Relaxed structures from a DFT study of the reaction Si-O + H2 → Si-H + H-O of one molecule with one Si-O bond in borophosphosilicate glass with three B and two P to 14 Si (modelled as Si28B6P4O75)

They can include metastable forms, forms that only their symmetry keeps from distorting, and reference structures, such as a clean host or a free molecule. Many lattices were held, and may come from another functional. Learned potentials proposed many of the starting structures, and made any amorphous part.

A cell of the film after the reaction (6 B, 2 H, 75 O, 4 P and 28 Si atoms), relaxed in r2SCAN+rVV10:
115
Lattice="11.5217 0.0742 -0.0318 0.0749 11.6752 -0.374 -0.0308 -0.3733 11.58" pbc="T T T"
O 3.673 10.174 -0.262
H 3.789 9.194 -0.162
O 1.957 3.308 0.158
O 4.015 7.645 0.23
Si 7.155 0.637 0.342
Si 8.448 8.109 0.307
O 6.361 10.971 0.272
Si 3.537 3.602 0.351
O 1.738 6.542 0.417
Si 0.238 0.705 0.451
O 9.079 9.572 0.454
O 3.826 5.197 0.577
O 11.1 11.255 0.818
P 3.224 6.597 0.874
O 6.396 1.903 1.029
O 8.594 0.478 1.063
B 1.129 3.137 1.248
O 9.39 5.136 1.24
Si 9.56 10.908 1.204
O 0.398 2.004 1.405
Si 5.457 10.655 1.596
O 4.013 2.879 1.705
H 4.63 9.472 1.656
O 8.286 7.478 1.796
Si 5.217 1.905 2.139
O 1.115 4.104 2.211
O 4.637 0.409 2.326
Si 8.835 6.085 2.435
O 3.104 6.72 2.43
O 6.557 10.376 2.814
O 9.473 10.724 2.799
O 7.577 5.442 3.219
O 5.258 5.621 3.427
O 10.098 6.328 3.408
O 5.806 2.511 3.534
Si 3.731 5.959 3.749
Si 1.474 3.946 3.783
B 6.499 6.086 3.761
O 2.928 4.603 4.035
O 1.555 2.382 4.127
B 6.043 10.219 4.06
O 11.351 0.42 4.198
O 4.7 10.496 4.249
Si 10.279 11.009 4.158
O 6.6 7.228 4.498
O 0.39 4.718 4.674
O 10.934 9.626 4.7
Si 10.659 5.793 4.824
Si 1.075 1.076 4.932
O 2.285 0.014 4.992
P 5.824 2.138 5.047
O 3.488 6.969 5.031
O 6.921 0.999 5.119
O 6.776 9.75 5.106
O 4.465 1.396 5.262
O 8.849 8.18 5.438
Si 3.812 -0.093 5.472
Si 7.257 8.271 5.527
O 9.466 4.992 5.551
O 11.186 7.105 5.63
O 9.218 -0.108 5.69
Si 10.39 8.511 5.739
O 6.075 3.228 5.969
O 8.884 2.463 6.139
Si 8.18 1.02 6.198
O 0.605 1.553 6.402
O 5.21 5.704 6.419
P 4.073 6.613 6.456
O 3.937 11.198 6.648
Si 9.315 3.899 6.741
O 4.425 7.993 7.11
O 6.836 8.046 7.078
O 10.538 9.09 7.23
O 10.827 3.783 7.344
O 2.84 6.056 7.264
Si 0.549 2.712 7.508
O 1.899 3.573 7.457
O 7.554 0.601 7.611
O 8.297 4.535 7.796
B 5.682 7.966 7.785
Si 2.738 4.72 8.213
O 5.885 10.755 8.375
Si 4.436 -0.085 8.467
O 4.77 1.5 8.466
Si 10.139 10.03 8.456
O 10.809 -0.196 8.591
O 4.18 4.135 8.55
O 8.55 10.245 8.636
Si 7.38 11.382 8.552
O 0.447 1.895 8.944
O 9.435 1.907 8.902
O 5.672 7.848 9.128
O 3.356 11.239 9.141
Si 4.983 2.906 9.218
Si 7.605 4.486 9.242
P 10.65 1.206 9.285
O 6.527 3.297 9.335
O 1.984 5.133 9.576
O 6.886 5.893 9.572
O 1.654 9.251 9.686
B 0.475 8.588 9.819
O 10.798 9.339 9.753
O 0.447 7.235 9.949
B 6.551 7.16 9.931
O 7.289 0.5 10.338
Si 2.592 10.428 10.296
O 8.754 4.252 10.355
Si 0.95 5.853 10.569
O 4.347 2.699 10.697
O 10.744 0.914 10.796
O 11.252 4.933 10.889
O 9.423 6.745 11.083
O 7.031 7.776 11.057
Si 9.69 5.153 11.28
O 1.608 -0.149 11.444

A cell of the film with the gas or its products, at a minimum along the reaction's path (6 B, 2 H, 75 O, 4 P and 28 Si atoms), relaxed in r2SCAN+rVV10:
115
Lattice="11.5217 0.0742 -0.0318 0.0749 11.6752 -0.374 -0.0308 -0.3733 11.58" pbc="T T T"
O 1.715 0.416 -0.005
O 6.265 11.131 0.225
O 1.991 3.409 0.253
Si 8.509 8.137 0.293
O 3.717 10.478 0.321
Si 7.146 0.755 0.39
Si 3.577 3.698 0.403
O 1.874 6.672 0.37
Si 0.251 0.825 0.495
O 3.907 5.287 0.521
O 4.205 7.762 0.503
O 9.182 9.579 0.504
P 3.338 6.682 0.933
O 11.123 11.363 0.86
O 8.576 0.477 1.08
O 9.465 5.121 1.123
O 6.458 2.011 1.173
Si 5.006 10.832 1.204
Si 9.593 10.951 1.226
B 1.127 3.254 1.312
O 0.32 2.161 1.404
O 8.301 7.431 1.742
O 4.078 3.041 1.784
Si 5.245 2.038 2.249
O 1.133 4.186 2.308
Si 8.838 6.005 2.322
O 5.435 9.755 2.335
O 4.634 0.551 2.388
O 3.087 6.631 2.487
O 9.462 10.782 2.824
O 7.558 5.253 2.97
O 5.274 5.505 3.419
O 10.04 6.259 3.362
O 5.734 2.566 3.706
B 6.562 5.891 3.66
B 5.36 9.855 3.697
Si 3.774 5.914 3.787
Si 1.46 4.001 3.882
O 11.36 0.496 4.174
O 1.563 2.427 4.2
O 2.914 4.625 4.196
Si 10.3 11.084 4.168
O 4.225 10.358 4.272
O 6.838 6.925 4.486
O 6.408 9.479 4.477
O 0.343 4.768 4.75
O 11.013 9.737 4.731
Si 10.573 5.815 4.814
Si 0.975 1.191 5.044
O 3.669 6.968 5.046
O 6.945 0.995 5.145
O 8.779 8.546 5.147
P 5.773 2.049 5.179
Si 7.2 8.294 5.22
O 4.469 1.213 5.324
Si 3.755 11.502 5.292
O 2.128 0.142 5.424
O 9.374 5.022 5.537
O 10.999 7.176 5.591
O 9.252 -0.032 5.71
Si 10.296 8.63 5.675
Si 8.187 1.057 6.24
O 8.828 2.528 6.205
O 5.942 3.073 6.194
O 0.285 1.783 6.374
O 5.355 5.732 6.53
P 4.195 6.61 6.495
Si 9.204 3.991 6.775
O 6.858 8.285 6.806
O 3.988 11.072 6.822
O 4.493 8.008 7.131
O 2.932 6.039 7.238
O 10.368 9.121 7.208
O 1.788 3.676 7.401
Si 0.403 2.882 7.533
O 10.68 3.963 7.484
O 7.56 0.576 7.634
B 5.823 8.073 7.65
O 8.12 4.629 7.759
Si 2.749 4.707 8.184
O 10.907 -0.161 8.541
O 4.137 4 8.499
Si 10.209 10.081 8.471
O 5.999 10.735 8.503
Si 4.499 -0.196 8.643
O 4.758 1.402 8.618
O 8.664 10.379 8.831
O 9.424 1.856 8.902
O 0.423 2 8.938
Si 7.379 -0.217 9.024
O 5.99 7.958 8.973
P 10.682 1.218 9.265
Si 4.974 2.86 9.268
Si 7.555 4.527 9.259
H 3.335 7.458 9.258
O 6.508 3.311 9.391
O 3.527 11.022 9.405
O 2.043 5.134 9.564
O 6.831 5.894 9.719
O 10.992 9.44 9.717
B 6.663 7.234 9.904
O 0.537 7.283 9.89
H 3.679 7.425 9.916
B 0.607 8.639 9.993
O 8.842 4.317 10.224
O 1.776 9.24 10.328
O 7.286 0.661 10.391
Si 1.062 5.92 10.556
Si 2.707 10.503 10.692
O 10.794 0.91 10.771
O 4.347 2.711 10.759
O 11.347 5.012 10.868
O 9.48 6.795 11.035
O 7.123 7.894 11.012
Si 9.768 5.2 11.184

A cell of the film with the gas or its products, at a minimum along the reaction's path (6 B, 2 H, 75 O, 4 P and 28 Si atoms), relaxed in r2SCAN+rVV10:
115
Lattice="11.5217 0.0742 -0.0318 0.0749 11.6752 -0.374 -0.0308 -0.3733 11.58" pbc="T T T"
O 2.113 11.388 -0.152
O 2.132 3.093 0.186
O 4.108 7.585 0.232
Si 7.272 0.685 0.334
Si 3.676 3.561 0.318
Si 8.443 8.096 0.27
O 1.768 6.573 0.412
O 6.503 11.041 0.398
O 3.807 5.168 0.532
Si 0.64 0.378 0.635
O 9.147 9.489 0.594
O 8.827 0.421 0.695
H 4.178 9.013 0.797
P 3.258 6.571 0.858
O 11.246 11.068 0.935
O 9.383 5.045 1.009
Si 9.641 10.909 1.136
O 6.704 1.951 1.198
O 4.132 9.937 1.165
B 1.358 2.907 1.312
O 0.808 1.69 1.578
Si 5.425 10.749 1.578
O 4.279 2.953 1.673
O 8.124 7.305 1.652
Si 5.455 2.017 2.229
O 1.212 3.958 2.175
Si 8.755 5.917 2.221
O 3.131 6.704 2.407
O 4.865 0.544 2.463
O 9.29 11.028 2.711
O 6.218 9.983 2.795
O 7.528 5.131 2.931
O 9.972 6.285 3.213
O 5.309 5.716 3.415
O 5.87 2.638 3.682
B 6.633 5.821 3.716
Si 3.774 5.984 3.735
Si 1.501 4.037 3.769
O 2.997 4.607 4.008
B 5.568 9.844 3.983
Si 10.126 11.193 4.076
O 11.182 0.636 4.179
O 4.37 10.481 4.179
O 1.447 2.549 4.337
O 0.471 5.032 4.492
O 10.792 9.781 4.524
Si 10.605 5.905 4.64
O 7.114 6.654 4.668
O 2.074 0.103 5.033
Si 0.901 1.2 5.003
O 3.458 7.025 4.98
O 6.046 9.065 4.971
O 4.31 1.406 5.169
P 5.688 2.134 5.152
O 6.746 0.96 5.268
O 8.613 8.612 5.348
Si 3.613 -0.059 5.441
O 9.546 4.966 5.399
O 10.91 7.276 5.446
Si 7.136 8.019 5.504
Si 10.196 8.718 5.592
O 9.089 -0.021 5.667
O 8.748 2.562 6.074
Si 8.087 1.107 6.225
O 5.872 3.157 6.163
O 5.124 5.703 6.332
P 4.002 6.628 6.411
O 0.393 1.591 6.484
Si 9.22 4.001 6.641
O 3.793 11.259 6.625
O 6.798 7.876 7.087
O 4.364 7.969 7.132
O 10.433 9.262 7.085
O 2.753 6.058 7.174
O 1.704 3.654 7.475
O 10.613 3.78 7.451
Si 0.377 2.757 7.585
O 8.149 4.745 7.57
O 7.674 0.802 7.737
B 5.632 7.954 7.78
Si 2.658 4.749 8.167
O 5.875 10.822 8.166
Si 4.397 -0.03 8.402
O 4.755 1.544 8.381
Si 10.034 10.102 8.385
O 4.089 4.123 8.457
O 10.7 -0.114 8.603
O 8.452 10.302 8.632
Si 7.249 -0.205 8.92
O 0.371 1.962 9.013
Si 4.992 2.959 9.105
Si 7.551 4.647 9.067
O 5.627 7.98 9.127
O 6.521 3.419 9.165
O 3.422 11.308 9.196
O 1.425 9.527 9.39
O 6.822 6.008 9.53
P 10.751 1.134 9.562
O 2.033 5.244 9.561
O 10.632 9.267 9.631
O 9.464 1.788 9.723
B 0.39 8.695 9.692
B 6.528 7.287 9.896
O 8.805 4.405 10.048
O 0.572 7.384 9.988
Si 2.706 10.205 10.148
O 7.042 0.544 10.336
Si 0.992 5.956 10.547
H 3.659 9.162 10.453
O 4.483 2.74 10.633
O 11.389 0.591 10.843
O 11.29 5.017 10.763
O 9.439 6.787 11.015
O 7.068 7.916 10.977
Si 9.713 5.187 11.093

A cell of the film after the reaction (6 B, 2 H, 75 O, 4 P and 28 Si atoms), relaxed in r2SCAN+rVV10:
115
Lattice="11.5217 0.0742 -0.0318 0.0749 11.6752 -0.374 -0.0308 -0.3733 11.58" pbc="T T T"
O 1.861 11.501 -0.361
O 2.086 3.111 0.136
O 6.23 11.197 0.232
Si 7.158 0.779 0.344
Si 3.619 3.607 0.306
O 1.724 6.661 0.284
Si 8.373 8.111 0.273
O 3.734 5.231 0.384
O 4.063 7.668 0.389
Si 0.406 0.473 0.497
O 8.993 9.57 0.452
P 3.173 6.598 0.84
O 11.096 11.132 0.843
O 8.618 0.478 0.966
H 4.058 9.088 0.985
O 6.566 2.074 1.148
B 1.271 2.943 1.234
O 9.334 5.134 1.222
Si 9.525 10.897 1.174
O 0.626 1.768 1.448
O 4.018 10.012 1.356
Si 5.327 10.878 1.555
O 4.179 3.092 1.72
O 8.167 7.457 1.747
O 1.183 3.97 2.134
Si 5.367 2.14 2.235
Si 8.758 6.089 2.401
O 2.938 6.57 2.386
O 4.771 0.666 2.475
O 6.368 10.219 2.651
O 9.365 10.781 2.775
O 7.514 5.432 3.197
O 5.188 5.642 3.323
O 10.017 6.379 3.366
O 5.857 2.741 3.671
Si 1.462 3.913 3.731
Si 3.66 5.906 3.704
B 6.424 6.087 3.699
B 5.944 10.162 3.943
O 2.929 4.519 4.038
Si 10.203 11.009 4.128
O 11.305 0.389 4.178
O 1.464 2.379 4.161
O 4.649 10.529 4.206
O 6.505 7.218 4.449
O 0.391 4.799 4.522
O 10.837 9.609 4.644
Si 10.639 5.822 4.748
Si 1.017 1.046 4.929
O 2.26 0.028 4.983
O 3.401 6.934 4.97
O 6.747 9.739 4.958
O 6.9 1.038 5.116
P 5.809 2.19 5.135
O 4.441 1.442 5.229
Si 3.793 -0.053 5.44
O 8.773 8.132 5.379
Si 7.187 8.271 5.448
O 9.503 4.953 5.486
O 11.133 7.12 5.597
O 9.167 -0.109 5.682
Si 10.301 8.506 5.698
O 8.904 2.463 6.148
Si 8.16 1.041 6.196
O 6.05 3.169 6.177
O 5.134 5.673 6.332
O 0.539 1.491 6.405
P 3.997 6.583 6.391
O 3.956 11.218 6.61
Si 9.355 3.907 6.711
O 4.347 7.962 7.045
O 6.75 8.095 7
O 2.777 6.023 7.215
O 10.392 9.108 7.183
O 10.852 3.763 7.341
O 1.926 3.503 7.396
Si 0.558 2.667 7.493
O 7.557 0.668 7.628
B 5.606 7.972 7.714
O 8.355 4.585 7.754
Si 2.697 4.689 8.171
O 10.877 11.464 8.175
Si 4.403 -0.033 8.438
O 4.714 1.553 8.413
Si 10.069 10.051 8.431
O 5.858 10.839 8.398
O 4.148 4.177 8.578
O 8.502 10.33 8.692
O 0.498 1.862 8.931
Si 7.274 -0.195 8.955
O 9.496 1.872 9.116
O 5.609 7.858 9.058
O 3.286 11.292 9.082
Si 5 2.942 9.169
O 6.543 3.338 9.219
Si 7.613 4.531 9.175
P 10.738 1.148 9.34
O 1.56 9.23 9.422
O 1.882 5.074 9.504
O 6.883 5.939 9.472
B 0.403 8.558 9.668
O 10.726 9.308 9.702
O 0.379 7.206 9.807
B 6.515 7.191 9.851
Si 2.642 10.232 10.122
O 7.222 0.653 10.336
O 8.718 4.289 10.326
Si 0.895 5.861 10.49
H 3.715 9.417 10.645
O 4.481 2.698 10.692
O 11.011 0.756 10.802
O 11.22 4.95 10.901
O 6.982 7.807 10.98
O 9.382 6.76 11.079
Si 9.654 5.167 11.27

A cell of the film after the gas was taken out (6 B, 75 O, 4 P and 28 Si atoms), relaxed in r2SCAN+rVV10:
113
Lattice="11.5217 0.0742 -0.0318 0.0749 11.6752 -0.374 -0.0308 -0.3733 11.58" pbc="T T T"
O 1.995 3.369 0.238
O 4.183 7.718 0.297
Si 8.492 8.141 0.256
O 3.765 10.453 0.349
O 6.319 11.09 0.29
Si 7.171 0.73 0.411
Si 3.577 3.676 0.401
O 1.843 6.656 0.383
Si 0.29 0.761 0.488
O 9.172 9.576 0.49
O 3.88 5.261 0.585
P 3.335 6.694 0.874
O 11.149 11.309 0.851
O 8.618 0.481 1.077
O 9.471 5.133 1.093
O 6.474 1.986 1.183
Si 9.611 10.935 1.219
B 1.136 3.205 1.3
Si 5.044 10.797 1.25
O 0.381 2.08 1.421
O 8.262 7.422 1.694
O 4.08 2.983 1.764
Si 5.26 2.012 2.258
O 1.095 4.163 2.27
Si 8.813 6.006 2.285
O 4.676 0.518 2.429
O 3.147 6.767 2.439
O 5.434 9.704 2.386
O 9.482 10.776 2.818
O 7.532 5.244 2.923
O 9.999 6.285 3.34
O 5.28 5.621 3.443
O 5.74 2.57 3.71
B 6.594 5.898 3.683
Si 3.76 5.998 3.747
B 5.306 9.8 3.749
Si 1.45 4.034 3.844
O 2.907 4.685 4.087
O 11.379 0.505 4.178
O 1.565 2.472 4.219
Si 10.313 11.093 4.163
O 4.184 10.381 4.273
O 6.994 6.843 4.567
O 6.278 9.344 4.58
O 0.344 4.824 4.706
O 10.996 9.737 4.739
Si 10.546 5.832 4.784
O 3.567 7.02 5.026
Si 0.971 1.231 5.055
O 6.937 0.993 5.171
P 5.775 2.06 5.188
O 4.468 1.231 5.338
Si 7.172 8.236 5.329
O 8.723 8.646 5.275
O 2.122 0.192 5.468
O 9.371 4.996 5.497
O 10.933 7.186 5.587
Si 3.672 -0.151 5.683
O 9.265 -0.007 5.692
Si 10.272 8.655 5.708
Si 8.194 1.058 6.25
O 8.815 2.536 6.232
O 5.951 3.093 6.193
O 0.257 1.827 6.371
O 5.267 5.759 6.455
P 4.113 6.649 6.463
Si 9.186 4.011 6.767
O 4.005 11.077 6.83
O 6.814 8.186 6.915
O 4.421 8.038 7.11
O 2.882 6.067 7.244
O 10.438 9.126 7.241
O 1.756 3.716 7.419
Si 0.376 2.915 7.541
O 10.651 3.993 7.497
O 7.612 0.554 7.652
O 8.099 4.678 7.732
B 5.72 8.042 7.703
Si 2.749 4.725 8.185
O 10.911 -0.124 8.526
O 4.133 3.986 8.453
Si 10.271 10.098 8.493
O 6.045 10.706 8.479
Si 4.548 -0.207 8.643
O 4.799 1.391 8.621
O 0.413 2.034 8.943
O 8.72 10.366 8.866
Si 7.421 -0.243 9.038
O 9.416 1.87 8.964
O 5.772 7.9 9.036
Si 4.981 2.866 9.245
Si 7.544 4.552 9.237
P 10.686 1.237 9.284
O 6.511 3.324 9.363
O 3.607 11.007 9.429
O 2.113 5.174 9.593
O 6.81 5.907 9.714
O 11.12 9.506 9.724
B 6.576 7.233 9.917
O 0.535 7.281 9.871
B 0.694 8.63 9.968
O 8.832 4.336 10.195
O 1.915 9.141 10.276
O 7.283 0.623 10.408
Si 1.063 5.923 10.548
O 4.353 2.741 10.737
Si 2.781 10.442 10.689
O 10.837 0.897 10.779
O 11.342 5.01 10.817
O 9.473 6.805 11.003
O 7.111 7.926 10.967
Si 9.766 5.21 11.15
O 1.705 -0.053 11.55

A cell of the film with the gas or its products, at a minimum along the reaction's path (6 B, 2 H, 75 O, 4 P and 28 Si atoms), relaxed in r2SCAN+rVV10:
115
Lattice="11.6022 -0.2262 0.2442 -0.2275 11.764 -0.137 0.246 -0.1383 11.7051" pbc="T T T"
Si 5.912 8.432 0.089
O 10.82 0.224 0.229
O 8.541 1.503 0.206
O 4.882 9.635 0.374
O 5.291 7.011 0.575
O 9.82 3.703 0.704
O 8.316 10.772 0.716
O 2.606 3.353 0.844
Si 10.305 5.246 0.889
O 7.279 8.665 0.921
Si 9.389 0.382 0.982
O 0.237 5.697 1.045
P 1.627 8.953 1.24
O 4.501 0.345 1.301
O 1.971 7.489 1.271
B 7.962 9.709 1.486
Si 4.235 10.533 1.525
O 4.511 4.753 1.772
O 2.732 9.887 1.776
O 7.004 5.535 1.925
Si 5.463 6.054 1.884
P 3.057 4.155 1.971
O 9.362 5.979 1.976
B 1.139 6.246 2.006
H 1.577 1.183 2.118
O 0.37 9.224 2.092
O 2.198 5.357 2.429
B 8.096 6.216 2.4
H 1.214 0.634 2.473
O 9.553 0.807 2.557
O 8.304 9.69 2.804
O 5.079 10.327 2.875
O 0.515 6.843 3.156
O 5.081 6.898 3.205
O 3.221 3.303 3.288
O 7.894 7.168 3.35
Si 0.077 8.343 3.493
Si 8.581 8.53 3.897
O 7.539 0.998 4.003
P 9.1 0.803 4.058
O 10.146 8.29 4.077
Si 4.701 10.261 4.449
O 5.284 2.184 4.5
O 9.55 2.209 4.606
O 0.943 9.053 4.618
O 3.12 10.509 4.56
Si 3.799 2.786 4.708
O 9.353 11.452 4.726
Si 5.032 7.205 4.786
O 5.058 8.805 5.025
Si 6.343 1.138 5.122
O 0.333 1.91 5.231
O 5.499 11.427 5.221
O 2.902 1.592 5.314
O 3.652 6.598 5.347
O 7.893 8.747 5.343
O 1.443 5.047 5.418
Si 1.884 10.008 5.476
B 0.134 5.311 5.643
O 6.308 6.62 5.619
O 10.787 4.142 5.697
Si 10.615 2.539 5.804
O 3.813 4.021 5.76
Si 2.912 5.347 6.03
O 1.152 11.356 5.988
Si 1.522 1.2 6.058
Si 7.509 7.491 6.297
O 11.372 6.335 6.367
O 6.862 1.702 6.546
O 8.873 6.569 6.488
O 2.478 9.064 6.642
P 10.216 7.019 7.183
O 10.11 2.229 7.298
O 10.428 8.451 7.318
O 1.449 1.826 7.546
O 2.735 5.656 7.595
O 7.039 7.946 7.759
Si 6.85 1.357 8.132
Si 3.126 9.17 8.1
O 4.52 8.394 8.257
O 5.823 0.147 8.428
O 3.277 10.748 8.387
O 8.307 0.883 8.594
O 10.174 6.237 8.552
Si 9.734 1.611 8.736
O 3.681 1.606 8.84
Si 5.864 7.697 8.825
Si 2.157 2.134 8.966
O 6.424 2.624 9.046
Si 4.375 0.178 9.127
Si 2.29 5.289 9.107
O 5.639 6.117 9.117
O 2.146 3.7 9.236
O 2.068 8.558 9.152
O 10.727 0.474 9.271
O 0.869 5.93 9.458
O 0.458 10.634 9.676
O 9.708 2.791 9.861
B 4.773 5.432 9.933
Si 11.046 6.391 9.931
O 3.464 5.846 10.062
Si 0.903 9.167 10.064
O 1.383 1.369 10.164
O 6.379 8.335 10.21
O 11.262 7.938 10.355
Si 11.749 0.104 10.452
Si 6.192 3.086 10.591
O 5.16 4.309 10.576
O 4.449 -0.029 10.725
O 10.221 5.723 11.12
O 7.604 3.566 11.226
Si 9.054 2.867 11.354
O 5.595 1.906 11.535
O 1.576 9.342 11.551
B 4.92 0.749 11.745

A cell of the film after the reaction (6 B, 2 H, 75 O, 4 P and 28 Si atoms), relaxed in r2SCAN+rVV10:
115
Lattice="11.6022 -0.2262 0.2442 -0.2275 11.764 -0.137 0.246 -0.1383 11.7051" pbc="T T T"
O 1.307 9.373 0.103
O 8.224 1.525 0.204
Si 5.809 8.411 0.153
O 4.809 9.682 0.285
O 2.491 3.54 0.615
O 9.795 3.491 0.695
O 5.077 7.069 0.718
Si 10.36 4.993 0.916
O 7.927 10.808 0.877
Si 9.064 0.375 0.977
O 1.425 7.084 1.142
O 7.129 8.598 1.07
O 5.306 1.182 1.307
H 3.112 11.373 1.293
P 1.541 8.565 1.378
Si 3.963 10.224 1.544
O 0.036 5.172 1.609
O 9.235 5.953 1.576
B 7.826 9.652 1.592
H 5.718 1.875 1.84
O 4.47 4.658 1.763
O 6.908 5.529 1.839
P 2.986 4.092 1.864
Si 5.361 6.009 1.926
O 2.929 8.943 1.912
B 1.003 5.983 2.229
B 8.066 6.155 2.231
O 0.499 9.074 2.39
O 9.451 0.848 2.498
O 2.222 5.25 2.563
O 8.432 9.536 2.804
O 4.967 10.305 2.812
O 3.117 2.968 2.975
O 5.022 6.71 3.335
O 8.021 6.985 3.315
O 0.557 6.699 3.407
Si 0.14 8.195 3.776
O 7.477 0.969 3.93
Si 8.641 8.362 3.901
P 9.041 0.817 4.007
O 5.193 2.059 4.29
O 10.188 8.174 4.251
Si 4.621 10.214 4.397
Si 3.711 2.686 4.46
O 3.029 10.445 4.513
O 9.487 2.221 4.569
O 9.315 11.472 4.669
Si 4.94 7.152 4.878
Si 6.259 1.089 5.018
O 4.991 8.767 4.985
O 0.98 8.859 4.963
O 0.295 1.956 5.215
O 3.787 4.086 5.248
O 5.435 11.379 5.166
O 2.848 1.613 5.296
O 7.862 8.626 5.293
O 1.327 5.03 5.539
O 3.538 6.642 5.509
Si 1.88 10.031 5.583
O 6.214 6.609 5.742
Si 10.524 2.48 5.815
O 10.671 4.088 5.875
Si 2.879 5.231 5.941
O 1.052 11.377 5.897
Si 1.465 1.214 6.039
B 11.618 5.046 6.021
O 6.776 1.754 6.394
Si 7.423 7.503 6.37
O 11.225 6.301 6.465
O 8.73 6.539 6.706
O 2.619 9.46 6.896
O 9.989 1.98 7.246
P 10.105 6.978 7.342
O 2.956 5.029 7.53
O 10.317 8.41 7.478
O 1.419 1.743 7.558
O 6.932 8.157 7.75
Si 6.7 1.598 8.005
O 5.45 0.657 8.368
Si 3.161 9.656 8.391
O 4.717 9.281 8.539
O 8.038 0.895 8.567
Si 9.584 1.348 8.668
O 6.539 3.041 8.729
O 10.139 6.186 8.712
O 4.884 6.732 8.798
Si 5.76 8.089 8.844
O 3.005 11.199 8.837
Si 2.23 5.088 8.967
O 1.092 6.223 8.988
O 10.458 0.076 9.138
Si 1.787 2.184 9.072
O 3.38 2.005 9.275
O 1.422 3.732 9.258
Si 4.218 0.632 9.406
O 2.243 8.758 9.378
B 4.693 5.701 9.677
O 9.801 2.45 9.85
Si 11.267 6.315 9.902
O 0.363 10.536 9.902
O 3.428 5.328 10.019
O 0.945 1.335 10.144
O 5.775 5.069 10.199
Si 6.428 3.613 10.255
O 6.443 8.183 10.304
Si 0.959 9.125 10.269
Si 11.44 -0.056 10.421
O 11.386 7.816 10.488
O 4.721 0.423 10.93
O 7.884 3.8 10.923
O 10.871 5.363 11.105
O 5.617 2.6 11.193
Si 9.066 2.767 11.264
B 5.304 1.384 11.719
O 10.668 -0.021 11.849

A cell of the film after the gas was taken out (6 B, 75 O, 4 P and 28 Si atoms), relaxed in r2SCAN+rVV10:
113
Lattice="11.6022 -0.2262 0.2442 -0.2275 11.764 -0.137 0.246 -0.1383 11.7051" pbc="T T T"
Si 5.913 8.43 0.089
O 10.823 0.224 0.232
O 8.543 1.503 0.204
O 4.88 9.632 0.373
O 5.292 7.009 0.576
O 9.822 3.702 0.703
O 8.317 10.771 0.715
O 2.607 3.366 0.833
Si 10.307 5.246 0.889
O 7.278 8.665 0.922
Si 9.389 0.381 0.982
O 0.238 5.7 1.045
P 1.626 8.955 1.241
O 4.505 0.344 1.301
O 1.973 7.491 1.274
B 7.963 9.708 1.486
Si 4.237 10.532 1.524
O 4.512 4.751 1.776
O 2.728 9.895 1.774
O 7.005 5.534 1.926
Si 5.464 6.053 1.886
P 3.055 4.157 1.968
O 9.363 5.978 1.977
B 1.14 6.246 2.007
O 0.37 9.226 2.094
O 2.198 5.358 2.431
B 8.097 6.215 2.4
O 9.552 0.807 2.556
O 8.306 9.689 2.804
O 5.077 10.324 2.876
O 0.515 6.845 3.157
O 5.083 6.899 3.205
O 3.217 3.301 3.284
O 7.895 7.167 3.35
Si 0.077 8.344 3.495
Si 8.581 8.53 3.897
O 7.537 1 4
P 9.097 0.804 4.058
O 10.146 8.291 4.079
Si 4.7 10.26 4.45
O 5.282 2.182 4.497
O 9.548 2.209 4.605
O 0.944 9.053 4.62
O 3.119 10.51 4.562
Si 3.796 2.786 4.703
O 9.349 11.453 4.726
Si 5.033 7.204 4.787
O 5.057 8.805 5.027
Si 6.341 1.138 5.121
O 0.332 1.908 5.228
O 5.499 11.426 5.221
O 2.899 1.592 5.31
O 3.652 6.598 5.347
O 7.892 8.747 5.343
O 1.443 5.046 5.418
Si 1.883 10.008 5.479
B 0.134 5.31 5.643
O 6.309 6.62 5.62
O 10.788 4.141 5.696
Si 10.615 2.538 5.802
O 3.812 4.02 5.757
Si 2.912 5.346 6.03
O 1.151 11.356 5.991
Si 1.521 1.2 6.059
Si 7.51 7.492 6.298
O 11.372 6.334 6.366
O 6.859 1.702 6.546
O 8.874 6.57 6.487
O 2.478 9.063 6.644
P 10.216 7.018 7.183
O 10.112 2.227 7.297
O 10.43 8.45 7.319
O 1.448 1.828 7.546
O 2.736 5.655 7.595
O 7.04 7.947 7.759
Si 6.849 1.357 8.131
Si 3.127 9.17 8.102
O 4.521 8.394 8.259
O 5.822 0.147 8.43
O 3.277 10.748 8.389
O 8.307 0.883 8.592
O 10.174 6.235 8.552
Si 9.734 1.61 8.735
O 3.679 1.606 8.84
Si 5.865 7.697 8.825
Si 2.156 2.135 8.966
O 6.425 2.624 9.046
Si 4.374 0.179 9.128
Si 2.291 5.289 9.106
O 5.64 6.117 9.116
O 2.145 3.7 9.237
O 2.068 8.557 9.153
O 10.725 0.473 9.273
O 0.87 5.931 9.457
O 0.459 10.634 9.677
O 9.708 2.791 9.859
B 4.774 5.432 9.933
Si 11.046 6.391 9.93
O 3.465 5.846 10.061
Si 0.902 9.166 10.064
O 1.381 1.369 10.163
O 6.382 8.334 10.211
O 11.261 7.937 10.354
Si 11.749 0.103 10.453
Si 6.193 3.087 10.591
O 5.161 4.309 10.576
O 4.445 -0.026 10.726
O 10.221 5.723 11.12
O 7.606 3.566 11.226
Si 9.056 2.868 11.353
O 5.598 1.906 11.535
O 1.574 9.341 11.552
B 4.922 0.749 11.746
